Relaxed structures: HfLa on amorphous SiO2

The learned potential PET-MAD made the oxide and the electrode by melting and quenching. DFT then relaxed the atoms toward forces of 0.1 eV/Å.

A periodic stack of oxide and electrode (Hf21La20O68Si34), relaxed in r2SCAN:
143
Lattice="10.5 0 0 0 10.5 0 0 0 26.0125" pbc="T T T"
O 3.675 1.885 0.01
Si 1.864 7.354 0.038
O 1.431 5.791 0.194
O 6.05 7.804 0.25
O 8.028 3.254 0.286
O 8.405 9.098 0.271
Si 4.647 8.636 0.416
Si 2.469 2.543 0.823
O 6.143 1.47 1
Si 7.417 8.107 1.07
O 1.381 8.251 1.296
Si 7.493 2.25 1.461
O 8.27 6.762 1.503
O 1.679 1.412 1.654
O 8.61 1.15 1.918
O 3.08 3.624 1.871
O 4.404 8.966 1.992
O 6.911 8.647 2.524
O 10.132 9.474 2.695
O 7.067 3.119 2.788
Si 1.139 8.812 2.799
Si 9.351 0.346 3.136
Si 8.407 6.433 3.068
Si 1.575 1.127 3.243
Si 5.434 8.847 3.239
O 2.025 10.063 3.39
Si 3.172 3.618 3.482
O 9.379 5.182 3.604
O 0.038 1.297 3.729
O 6.974 6.182 3.807
O 1.555 7.543 3.757
O 2.458 2.247 4.027
O 4.71 3.555 3.955
O 2.478 4.98 4.01
O 9.214 7.472 4.104
O 5.663 10.165 4.131
Si 6.249 3.142 4.181
O 4.824 7.753 4.244
O 8.298 0.045 4.313
Si 2.027 6.347 4.749
Si 9.677 6.13 4.949
Si 6.867 0.243 5.051
O 6.467 1.817 5.06
O 6.803 4.142 5.338
Si 6.956 5.743 5.384
O 0.635 6.003 5.6
O 3.133 6.721 5.869
Si 4.58 7.699 5.926
O 8.473 5.935 6.054
O 5.758 6.404 6.224
O 6.965 10.314 6.586
La 7.074 2.491 7.802
La 4.141 4.614 7.761
La 8.98 9.492 8.003
La 1.357 1.393 8.086
La 5.124 9.882 8.337
La 10.39 4.453 8.406
La 2.111 7.69 8.599
La 7.277 6.448 9.231
Hf 9.104 1.453 10.178
Hf 3.76 2.159 10.211
Hf 2.378 5.017 10.485
Hf 5.867 4.146 10.596
Hf 10.218 6.761 10.713
Hf 0.754 9.947 10.684
Hf 4.629 7 10.928
Hf 6.344 1.222 11.135
Hf 0.984 2.424 11.331
Hf 3.808 9.868 11.367
Hf 8.845 4.132 11.497
La 7.829 9.028 11.547
Hf 2.027 7.537 12.407
Hf 6.903 6.146 12.733
Hf 0.83 4.885 13.078
Hf 3.948 5.146 13.203
Hf 9.244 1.727 13.267
Hf 6.591 3.214 13.411
La 3.575 1.726 13.464
Hf 9.682 7.25 13.893
Hf 4.561 7.991 13.926
La 1.027 9.967 14.18
Hf 8.871 4.454 14.617
La 6.948 10.054 14.776
Hf 1.974 6.754 15.15
La 1.122 2.909 15.835
La 4.601 3.599 15.995
La 6.695 6.51 16.104
La 8.002 2.345 16.564
La 3.437 9.849 16.977
La 10.042 9.501 17.177
La 10.092 6.188 17.261
La 3.72 6.281 17.629
O 2.619 0.092 18.992
Si 4.243 8.576 19.827
O 7.389 0.457 19.883
O 4.315 4.606 20.018
O 9.508 9.241 19.953
O 2.619 2.502 20.063
O 5.122 7.118 20.245
O 5.145 9.98 20.239
Si 2.376 0.903 20.324
O 5.242 2.191 20.299
Si 5.971 0.802 20.664
Si 3.969 3.14 20.683
Si 8.128 9.799 20.738
O 0.855 0.592 20.829
Si 4.809 5.783 21.069
O 3.263 8.605 21.215
Si 10.409 9.886 21.233
O 7.154 8.682 21.396
O 3.305 0.631 21.672
O 9.053 10.481 21.923
O 6.044 5.118 21.957
O 3.538 5.943 22.097
O 6.584 1.039 22.194
O 0.514 8.74 22.192
O 3.692 3.373 22.277
Si 3.553 9.679 22.388
Si 6.437 8.548 22.878
O 5.076 9.46 22.974
Si 3.397 4.713 23.158
O 5.905 7.127 23.381
Si 7.07 1.588 23.638
O 7.997 2.927 23.616
Si 6.041 5.535 23.56
O 2.45 9.66 23.614
Si 0.963 9.008 23.738
O 1.936 4.733 23.842
O 7.714 8.779 23.84
O 4.658 4.916 24.197
O 10.223 9.807 24.45
O 5.684 1.813 24.451
O 7.316 5.179 24.498
O 7.952 0.65 24.635
O 1.126 7.698 24.651
Si 8.347 3.954 24.842
O 9.89 4.511 24.836
Si 8.63 9.704 24.779
Si 0.993 4.6 25.166
O 4.832 10.07 25.699
Si 5.092 1.169 25.804
O 1.391 3.205 25.859
O 3.453 7.689 25.886

A periodic stack of oxide and electrode (Hf21La20O68Si34), relaxed in r2SCAN:
143
Lattice="10.5 0 0 0 10.5 0 0 0 26.2167" pbc="T T T"
O 3.815 0.669 0.26
O 1.482 6.376 0.351
O 2.856 4.125 0.721
O 5.379 9.195 1.095
Si 6.745 8.366 1.218
O 10.187 8.117 1.261
O 7.964 9.438 1.276
Si 4.399 10.379 1.522
Si 0.668 6.898 1.659
O 10.22 0.241 1.843
O 1.927 1.921 1.975
Si 9.407 9.346 1.99
Si 2.725 3.352 2.149
O 10.319 5.609 2.182
O 3.105 9.654 2.175
O 5.274 0.864 2.48
O 6.702 7.348 2.475
Si 0.481 1.455 2.6
O 10.134 2.862 2.648
O 4.18 3.18 2.832
O 1.627 7.52 2.824
Si 0.183 4.332 3.121
O 4.179 7.355 3.065
O 1.808 4.241 3.152
Si 2.956 8.38 3.168
O 9.1 9.014 3.535
Si 4.963 1.986 3.615
Si 5.66 7.312 3.756
O 0.726 0.857 4.091
O 6.279 2.551 4.409
O 3.883 1.251 4.587
O 10.12 4.625 4.576
O 5.87 8.716 4.566
O 2.945 9.094 4.633
O 5.739 6.099 4.782
Si 9.093 8.592 5.083
O 9.003 6.973 5.183
Si 3.494 10.414 5.414
Si 0.599 0.255 5.578
Si 9.251 5.429 5.658
O 10.495 9.242 5.655
Si 6.959 3.105 5.818
O 7.86 4.519 5.799
O 7.891 9.235 5.976
O 2.123 0.336 6.236
Si 6.163 8.947 6.209
O 4.752 10.091 6.378
O 10.288 1.286 6.502
O 7.835 1.976 6.577
O 5.743 3.446 6.845
O 10.069 5.491 7.037
La 5.362 5.744 6.974
Si 9.058 1.408 7.737
La 1.628 1.866 8.354
La 1.429 6.643 8.374
La 8.003 8.883 8.734
La 6.167 1.992 8.822
La 4.57 9.04 8.792
La 9.008 4.562 8.911
Hf 1.019 9.511 9.91
Hf 9.281 1.138 10.244
Hf 9.88 7.207 10.962
La 5.886 6.58 11.092
La 4.034 0.176 11.263
Hf 1.334 1.39 11.708
La 8.092 4.057 11.728
La 4.023 3.81 11.881
La 0.932 4.555 11.904
Hf 7.017 9.688 12.17
Hf 10.073 9.576 12.414
La 2.849 7.966 12.492
Hf 8.24 7.27 13.447
Hf 9.64 1.747 13.456
La 6.564 2.052 13.961
Hf 6.257 5.225 14.276
Hf 1.972 2.615 14.451
Hf 0.536 7.137 14.457
Hf 9.423 4.436 14.638
Hf 3.257 5.62 14.651
Hf 5.703 8.296 14.72
Hf 4.155 0.451 14.761
Hf 0.906 10.14 14.944
Hf 8.31 9.891 14.956
Hf 4.514 3.304 15.875
Hf 3.013 8.535 16.044
Hf 10.034 1.676 16.425
La 8.178 6.624 16.587
La 1.155 4.712 17.058
Hf 2.437 1.131 17.164
La 5.812 10.272 17.521
La 4.906 6.231 17.621
La 7.909 3.555 17.677
La 0.105 9.116 17.9
O 9.843 5.168 18.588
Si 10.445 1.738 18.908
O 3.048 2.177 18.903
O 0.181 0.36 20.02
O 5.245 1.034 19.953
Si 9.949 4.494 20.044
Si 4.029 2.251 20.126
O 0.141 3.037 20.065
O 5.979 5.908 20.244
O 8.331 4.318 20.423
O 4.558 3.76 20.459
O 0.018 8.242 20.528
Si 7.403 5.497 21.035
O 0.103 5.569 21.132
Si 0.167 9.79 21.193
O 8.332 6.791 21.271
Si 5.125 4.967 21.358
Si 4.886 0.49 21.485
Si 9.951 7.012 21.483
O 3.701 1.631 21.635
O 4.172 9.551 21.71
O 1.514 9.795 22.082
O 9.32 9.876 22.11
O 6.517 4.76 22.225
O 4.009 5.665 22.261
O 6.21 0.622 22.399
Si 2.91 9.347 22.748
O 10.149 7.592 23.007
O 2.827 7.791 23.174
Si 9.215 8.891 23.417
O 10.414 1.957 23.536
Si 3.839 6.601 23.592
O 7.769 8.225 23.633
Si 6.339 0.735 24.023
O 5.271 7.276 23.965
O 3.223 10.227 24.061
O 7.824 1.3 24.407
O 5.057 1.643 24.464
Si 9.438 1.073 24.578
Si 6.457 8.195 24.578
O 9.653 9.933 24.599
O 6.064 9.772 24.671
O 2.355 2.041 24.797
Si 0.824 2.561 24.808
O 3.213 5.674 24.761
Si 3.605 1.033 24.937
O 0.992 4.162 25.078
O 10.243 1.805 25.841
Si 2.136 5.083 25.832
O 6.852 7.581 26.016

A periodic stack of oxide and electrode (Hf21La20O68Si34), relaxed in r2SCAN:
143
Lattice="10.5 0 0 0 10.5 0 0 0 26.7207" pbc="T T T"
Si 1.317 9.502 0
O 1.143 5.554 0.304
Si 0.014 6.733 0.307
O 0.794 8.111 0.594
O 3.619 4.579 0.809
O 5.697 8.265 0.831
Si 3.757 2.949 0.917
O 1.364 0.077 1.206
Si 1.067 1.674 1.156
O 9.334 6.597 1.403
O 2.394 2.448 1.623
O 5.051 2.385 1.712
O 10.324 2.096 2.088
O 6.354 10.497 2.168
Si 6.093 8.879 2.273
O 7.452 8.089 2.73
Si 5.588 1.303 2.801
Si 8.647 6.989 2.814
O 4.806 8.675 3.261
O 8.075 5.596 3.45
O 4.34 0.721 3.635
Si 10.26 2.282 3.692
O 9.844 7.535 3.788
O 6.505 2.06 3.88
O 10.047 3.868 4.025
O 8.99 1.524 4.336
O 1.098 1.607 4.254
Si 4.099 9.749 4.29
O 2.478 9.776 4.514
Si 8.793 4.72 4.616
Si 7.64 2.078 5.035
Si 10.373 7.028 5.233
Si 1.731 0.532 5.279
O 1.345 6.369 5.255
O 7.805 3.691 5.378
O 9.315 5.829 5.69
O 4.807 9.56 5.723
O 2.203 3.953 5.989
O 2.844 1.376 6.13
O 0.572 10.471 6.242
O 7.313 1.297 6.389
O 10.223 8.116 6.407
Si 1.874 5.453 6.524
Si 2.674 2.809 7.134
La 5.07 1.001 7.152
O 3.202 6.085 7.199
Si 0.745 9.21 7.386
La 4.535 7.923 7.456
O 0.758 5.392 7.726
La 6.195 3.986 8.317
La 9.216 6.759 8.344
La 8.502 0.137 8.414
La 0.008 3.263 8.949
La 2.536 5.737 9.652
La 2.773 1.893 9.874
La 1.695 9.16 10.116
Hf 6.227 6.732 10.209
Hf 5.4 9.837 10.314
Hf 8.232 4.503 10.75
Hf 6.926 1.657 11.224
Hf 8.1 8.841 11.418
Hf 5.41 4.29 11.648
Hf 10.287 6.561 11.703
Hf 1.32 3.911 12.046
La 10.022 1.06 12.059
La 3.936 7.33 12.516
Hf 4.2 1.64 12.611
Hf 7.279 6.463 12.956
Hf 6.023 10.063 13.298
Hf 9.262 4.124 13.49
La 2.009 9.923 13.845
Hf 3.687 4.113 14.045
Hf 9.676 8.179 13.975
Hf 6.532 2.776 14.083
Hf 1.247 5.738 14.348
Hf 8.57 0.577 14.58
Hf 1.187 2.654 14.655
Hf 5.993 5.557 15.48
Hf 7.13 8.365 15.535
La 4.181 1.152 15.935
La 3.651 7.916 16.055
La 9.197 6.072 16.504
La 9.492 2.912 16.773
La 10.187 9.73 16.859
La 3.144 4.466 17.183
La 6.797 0.331 17.494
Hf 6.383 3.42 17.541
La 6.194 6.751 18.344
Si 9.325 1.071 19.304
O 10.118 2.611 19.425
O 6.36 2.728 19.445
O 10.482 10.412 19.797
O 0.199 7.68 20.1
O 0.779 4.973 20.183
O 5.7 0.415 20.525
O 8.233 1.171 20.557
Si 6.711 1.741 20.649
Si 0.001 3.579 20.653
Si 0.036 9.162 20.825
Si 0.816 6.423 20.96
O 2.32 6.897 21.388
O 3.955 9.028 21.516
O 0.955 2.7 21.64
O 9.237 4.08 21.58
O 9.121 9.138 21.574
O 1.318 9.276 21.831
Si 5.243 9.969 21.781
O 6.517 2.369 22.134
Si 2.617 8.333 22.125
O 6.506 8.985 22.092
O 10.428 6.254 22.322
Si 8.002 9.149 22.706
Si 9.644 4.949 22.912
O 4.903 0.501 22.997
Si 0.841 2.63 23.255
Si 5.634 1.913 23.407
O 8.025 0.016 23.555
O 8.336 7.953 23.701
O 2.776 8.069 23.712
O 10.4 1.445 23.808
O 4.657 3.145 23.759
O 0.192 4.039 23.753
O 2.277 2.303 23.879
O 8.415 5.391 23.865
Si 3.372 3.104 24.731
O 6.43 1.609 24.784
Si 8.409 6.761 24.755
Si 7.54 0.473 25.033
O 5.023 8.375 24.996
O 2.75 4.548 25.082
Si 3.438 8.15 25.183
Si 10.287 1.048 25.367
O 9.797 6.779 25.579
O 0.288 10.022 25.577
O 8.752 1.16 25.833
O 7.147 6.976 25.751
O 7.088 9.674 25.87
Si 6.251 8.307 26.042
O 2.773 9.353 26.034
O 3.783 2.369 26.117
O 3.253 6.83 26.087
O 0.666 2.022 26.333
Si 2.67 5.388 26.468

A periodic stack of oxide and electrode (Hf21La20O68Si34), relaxed in r2SCAN:
143
Lattice="10.5 0 0 0 10.5 0 0 0 25.9016" pbc="T T T"
Si 7.875 4.204 0.083
O 6.608 5.193 0.13
O 4.016 8.87 0.259
O 0.527 3.012 0.59
Si 5.129 5.545 0.67
O 7.491 2.804 0.806
O 9.118 4.857 0.887
O 8.979 9.415 1.103
O 2.971 2.389 1.197
Si 0.014 4.287 1.434
O 1.143 5.451 1.379
O 4.619 4.342 1.595
O 5.072 6.877 1.594
Si 4.035 8.114 1.716
O 5.398 1.888 2.135
Si 4.138 2.922 2.149
O 2.539 7.57 2.094
Si 6.914 2.444 2.26
O 10.36 7.56 2.346
Si 1.226 6.709 2.382
Si 9.677 9.026 2.501
O 4.467 9.075 2.928
O 0.426 9.991 2.919
O 7.912 1.378 2.989
O 10.314 3.958 3.028
O 6.829 3.77 3.224
O 3.589 3.137 3.648
O 8.598 9.198 3.699
O 1.259 6.018 3.907
O 1.947 1.198 4.135
Si 0.764 0.141 4.362
Si 0.424 4.634 4.364
Si 8.434 1.409 4.524
Si 4.827 9.117 4.518
O 6.279 8.442 4.737
Si 2.62 2.525 4.788
Si 6.99 3.688 4.843
O 8.495 6.932 4.766
O 4.899 0.207 4.946
O 9.917 0.924 4.864
Si 7.888 8.416 4.962
O 8.422 2.933 5.057
O 1.455 3.636 5.078
O 7.404 0.631 5.515
O 5.851 2.703 5.459
O 3.696 8.469 5.468
O 7.076 5.059 5.619
O 9.942 5.084 5.567
O 1.066 9.671 5.614
Si 5.875 1.127 5.886
Si 8.478 5.896 6.066
La 1.717 7.405 6.113
O 3.281 2.203 6.194
O 8.272 8.848 6.47
La 3.113 10.477 7.245
O 5.464 0.862 7.41
La 9.688 10.474 7.53
La 10.274 4.266 8.14
La 3.592 3.653 8.193
La 7.371 7.594 8.555
Si 1.397 1.712 9.1
Hf 1.916 6.448 9.44
La 6.236 0.79 9.737
Hf 1.036 9.357 9.801
La 7.384 4.391 10.17
Hf 9.825 1.629 10.824
Hf 3.723 8.619 10.92
Hf 1.355 4.015 11.014
Hf 4.178 5.342 11.01
Hf 9.724 6.874 11.008
Hf 8.766 9.551 11.066
Hf 2.751 1.198 11.481
Hf 6.545 7.71 11.788
Hf 5.384 2.774 12.207
Hf 1.923 6.508 12.406
Hf 1.132 9.39 12.64
Hf 5.305 10.401 12.879
La 9.058 4.124 13.047
Hf 7.917 1.152 13.203
Hf 0.41 1.653 13.674
Hf 2.859 3.796 13.715
La 5.87 5.341 13.711
Hf 3.902 7.994 13.897
La 8.479 8.157 14.202
Hf 2.889 0.456 14.615
Hf 0.456 5.599 14.829
Hf 1.16 8.554 15.463
La 5.379 2.33 15.806
La 9.291 0.185 16.203
La 5.479 9.332 16.238
La 8.552 3.342 16.472
La 1.613 2.905 16.712
La 5.673 5.615 16.726
La 2.733 6.233 16.798
La 9.433 7.041 17.422
O 7.66 5.397 18.148
La 2.134 10.079 18.333
Si 4.419 3.186 18.508
O 2.901 3.281 19.39
O 5.57 4.198 19.351
Si 7.126 4.655 19.489
O 8.169 3.371 19.592
O 0.323 3.458 20.159
O 1.539 1.139 20.327
Si 1.796 2.755 20.45
O 0.729 9.338 20.443
O 9.519 1.228 20.584
Si 9.354 2.829 20.567
O 7.192 5.702 20.746
O 9.179 7.426 20.728
Si 0.232 0.335 21.277
Si 10.279 8.409 21.438
Si 8.031 6.707 21.682
O 2.234 3.113 21.96
O 8.897 3.315 22.035
O 9.661 9.724 22.127
O 7.207 7.904 22.421
O 0.56 7.485 22.524
O 0.844 0.923 22.717
O 8.747 5.844 22.838
O 2.824 5.341 23.009
Si 1.91 4.025 23.234
Si 9.236 4.348 23.211
O 0.335 4.352 23.419
O 3.689 7.696 23.728
O 5.39 9.634 23.709
Si 6.76 8.685 23.773
Si 0.77 7.865 24.097
O 1.546 9.283 24.123
Si 0.935 0.274 24.191
Si 3.079 6.309 24.261
O 8.392 3.886 24.499
O 7.83 9.562 24.557
O 2.414 3.484 24.676
Si 4.654 8.544 24.699
O 1.618 6.719 24.851
O 6.051 7.661 24.854
O 9.897 8.052 24.931
O 10.033 0.236 24.992
O 1.912 1.07 25.178
O 4.053 5.701 25.378
Si 9.179 9.439 25.398
Si 1.953 2.505 25.872

A periodic stack of oxide and electrode (Hf21La20O68Si34), relaxed in r2SCAN:
143
Lattice="10.5 0 0 0 10.5 0 0 0 25.4705" pbc="T T T"
O 5.368 4.884 0.041
Si 0.423 6.4 0.263
O 1.006 2.147 0.534
Si 0.046 3.475 0.623
O 4.477 8.089 0.637
O 7.037 10.057 0.946
O 0.594 4.945 0.953
O 0.571 10.062 1.017
O 0.026 7.493 1.4
Si 5.337 5.364 1.558
O 9.382 3.198 1.746
O 6.636 6.396 1.805
O 3.899 6.004 1.973
Si 3.768 7.63 1.985
Si 0.802 8.782 1.988
O 2.329 8.304 2.144
Si 7.378 10.275 2.531
O 8.913 0.273 2.7
O 5.882 4.387 2.788
Si 7 5.545 3.18
O 4.625 8.19 3.225
O 6.428 0.825 3.329
Si 9.409 3.739 3.276
O 8.511 5.083 3.4
O 7.194 8.866 3.351
O 0.324 9.253 3.479
O 0.816 1.361 3.561
O 0.489 3.997 3.618
Si 10.151 0.218 3.751
Si 5.988 8.08 4.076
Si 1.181 2.742 4.392
O 8.881 2.655 4.352
O 6.503 6.539 4.378
O 2.74 2.962 4.644
Si 6.141 1.151 4.914
O 4.504 1.096 5.099
O 9.66 0.401 5.303
O 6.502 2.653 5.345
O 5.417 8.557 5.521
Si 9.435 1.998 5.777
O 6.869 0.078 5.899
Si 3.576 2.238 5.869
O 0.437 2.678 5.851
La 3.065 9.544 6.033
O 4.372 3.443 6.635
O 2.629 1.332 6.786
La 5.241 6.311 6.836
Si 6.189 3.359 6.861
Si 6.238 9.34 6.948
O 7.413 8.107 6.981
O 8.711 2.246 7.141
La 9.808 8.303 7.165
La 1.637 5.098 7.67
Hf 2.156 7.992 8.583
La 8.468 4.346 8.725
La 7.375 1.085 8.923
La 1.598 1.014 9.033
Hf 4.664 9.413 9.131
Hf 7.22 7.805 9.226
La 4.64 3.415 9.508
Hf 4.343 6.589 10.046
Hf 10.223 6.733 10.149
Hf 1.585 4.441 10.867
Hf 2.636 9.132 11.218
La 9.233 9.752 11.207
Hf 9.866 2.68 11.346
Hf 7.101 5.836 11.474
Hf 4.419 0.949 11.726
Hf 5.75 8.73 11.814
La 7.077 2.433 12.378
Hf 1.801 1.699 12.59
La 4.267 4.468 12.729
Hf 9.774 5.264 12.813
La 1.652 7.059 13.382
Hf 8.13 7.825 13.787
Hf 3.439 9.815 13.925
Hf 1.619 4.086 14.412
Hf 7.283 5.109 14.402
Hf 6.246 10.268 14.353
Hf 5.214 7.441 14.456
Hf 4.152 2.049 14.618
La 0.261 9.964 14.64
La 9.223 2.337 14.818
La 10.338 6.269 16.292
Hf 6.96 6.853 16.687
La 1.793 1.956 16.763
La 6.538 3.132 16.754
La 3.627 5.643 16.929
La 4.439 9.546 16.976
La 8.121 9.909 17.047
Si 9.487 3.676 17.619
O 1.668 6.784 17.988
O 6.269 5.422 18.117
O 0.319 2.927 18.629
O 8.3 3.912 18.933
Si 7.205 5.018 19.395
Si 1.439 7.003 19.551
O 1.564 0.849 19.814
O 1.939 8.556 19.944
Si 0.536 2.16 20.021
O 7.842 6.386 20.03
O 8.748 8.962 19.977
O 10.417 6.897 20.133
O 9.611 1.353 20.309
O 2.275 5.742 20.25
O 6.234 4.286 20.48
Si 8.953 7.41 20.596
Si 1.562 9.951 20.691
Si 9.174 10.345 20.811
O 1.22 3.29 21.054
Si 2.314 4.517 21.337
O 3.789 3.801 21.372
O 0.092 9.827 21.427
O 7.792 0.094 21.613
Si 5.388 3.617 21.665
O 5.882 2.049 21.889
O 2.564 10.219 21.937
O 8.798 7.403 22.228
Si 7.165 1.274 22.521
O 2.067 5.36 22.746
O 8.382 2.333 22.797
O 5.722 4.376 23.041
O 1.571 8.109 23.066
Si 2.06 9.659 23.37
Si 2.345 6.742 23.554
O 3.931 7.132 23.629
Si 8.551 7.182 23.822
O 0.995 0.185 24.04
O 6.924 0.598 23.988
O 7.37 6.088 24.127
O 5.87 8.848 24.171
Si 8.698 2.593 24.358
Si 6.529 4.714 24.379
O 3.325 9.597 24.369
O 9.862 6.54 24.531
Si 4.397 8.398 24.545
O 8.323 8.67 24.492
O 9.928 3.611 24.593
Si 7.089 9.695 24.817
O 7.403 3.431 24.902
O 9.284 1.202 25.082
O 1.898 6.629 25.111
Si 0.345 0.756 25.413

A periodic stack of oxide and electrode (Hf21La20O68Si34), relaxed in r2SCAN:
143
Lattice="10.5 0 0 0 10.5 0 0 0 24.7449" pbc="T T T"
O 8.89 3.226 0.18
O 2.919 5.073 0.156
Si 3.675 6.519 0.16
O 5.27 10.028 0.234
O 7.825 0.1 0.269
Si 6.534 5.468 0.308
O 5.239 6.393 0.458
Si 3.971 0.449 0.62
O 0.926 3.246 0.761
Si 10.473 7.375 0.897
O 0.594 5.886 0.953
Si 1.652 4.672 1.086
O 2.753 9.996 1.07
Si 9.947 2.824 1.348
O 3.103 7.406 1.381
O 9.007 7.273 1.542
O 9.763 1.213 1.666
Si 8.233 0.617 1.751
O 7.221 5.35 1.774
O 0.771 8.431 1.833
O 4.268 1.46 1.864
Si 2.349 8.712 1.938
O 7.381 1.907 2.241
O 9.589 3.751 2.582
O 2.21 4.513 2.592
Si 8.152 6.396 2.587
O 7.905 9.941 2.815
O 5.535 3.542 3.026
Si 4.541 2.245 3.249
O 5.326 9.161 3.441
O 7.285 7.463 3.454
O 2.726 9.004 3.497
Si 6.852 2.668 3.561
Si 6.926 9.033 3.749
O 8.985 5.701 3.796
O 3.119 2.485 4.007
Si 2.054 3.765 4.01
Si 9.53 4.106 4.234
O 5.732 1.559 4.256
Si 4.081 8.577 4.34
O 0.582 3.21 4.356
O 8.037 3.24 4.504
O 4.154 6.99 4.53
O 2.486 4.895 5.089
O 7.171 9.24 5.324
Si 4.081 5.671 5.568
La 1.782 0.22 5.673
O 3.942 9.421 5.724
O 9.8 4.709 5.808
La 8.385 7.067 5.985
La 5.778 0.241 6.726
Hf 1.176 5.59 6.762
Si 0.466 8.191 6.809
O 3.23 6.277 6.915
La 8.883 3.581 7.87
La 3.157 8.355 8.223
La 4.376 4.602 8.448
Hf 2.722 1.628 8.741
La 10.251 10.261 8.943
Hf 10.162 6.576 9.008
Hf 1.056 4.003 9.494
La 7.15 6.422 9.717
Hf 5.669 2.04 9.852
Hf 6.674 9.803 10.301
Hf 3.556 10.391 11.048
La 2.174 6.397 11.225
Hf 1.037 1.515 11.393
Hf 3.434 2.919 11.383
Hf 9.586 8.247 11.479
La 8.462 2.071 11.56
Hf 9.578 5.169 11.619
Hf 5.913 4.421 11.931
Hf 5.056 7.785 11.875
Hf 5.71 1.105 12.654
Hf 7.497 9.454 13.245
Hf 7.376 6.571 13.359
Hf 2.299 8.65 13.352
Hf 10.351 10.284 13.615
Hf 2.89 0.987 13.772
Hf 10.434 6.865 13.881
La 1.077 3.556 14.187
La 4.234 6.016 14.498
Hf 4.872 9.296 14.677
La 8.529 4.304 14.962
La 4.954 2.994 15.251
La 8.246 1.127 15.819
La 8.608 8.258 16.053
La 1.608 9.971 16.279
La 2.076 6.576 16.744
La 5.919 6.413 17.113
O 6.937 1.254 17.933
La 5.254 10.082 17.995
O 9.247 2.135 18.784
Si 7.919 8.206 18.931
O 1.615 2.09 19.123
Si 7.651 1.917 19.211
O 4.338 2.675 19.432
O 6.753 6.974 19.426
O 6.897 3.334 19.548
O 1.26 6.098 19.617
Si 0.072 2.232 19.719
Si 2.885 2.433 20.128
O 5.123 5.176 20.138
Si 5.456 3.581 20.244
O 5.486 10.009 20.21
O 10.495 3.739 20.377
O 7.933 9.028 20.394
O 7.56 1.068 20.586
Si 1.199 4.775 20.673
O 10.498 1.009 20.758
O 2.533 3.884 20.758
Si 6.113 6.329 20.753
O 3.021 7.611 20.902
Si 1.509 7.088 20.961
Si 6.887 10.12 20.98
O 3.07 1.353 21.3
O 0.61 8.312 21.465
O 7.212 5.52 21.623
O 5.418 7.422 21.731
O 5.347 3.177 21.816
O 1.237 5.79 21.952
O 8.892 7.354 22.22
Si 3.97 8.012 22.157
Si 0.014 0.696 22.336
O 3.834 9.59 22.45
Si 2.984 0.451 22.637
O 7.78 2.925 22.582
O 6.748 9.992 22.62
Si 8.322 5.954 22.715
Si 10.003 8.417 22.664
O 9.521 9.966 22.688
O 1.425 0.131 22.85
O 9.455 4.799 22.888
O 10.238 2.134 23.019
Si 6.271 3.013 23.131
Si 9.146 3.27 23.338
O 3.451 7.249 23.484
O 6.008 1.65 23.905
O 3.458 1.189 24.004
Si 6.5 0.131 24.077
O 7.619 6.217 24.131
O 0.009 7.952 24.132
O 6.06 4.145 24.263
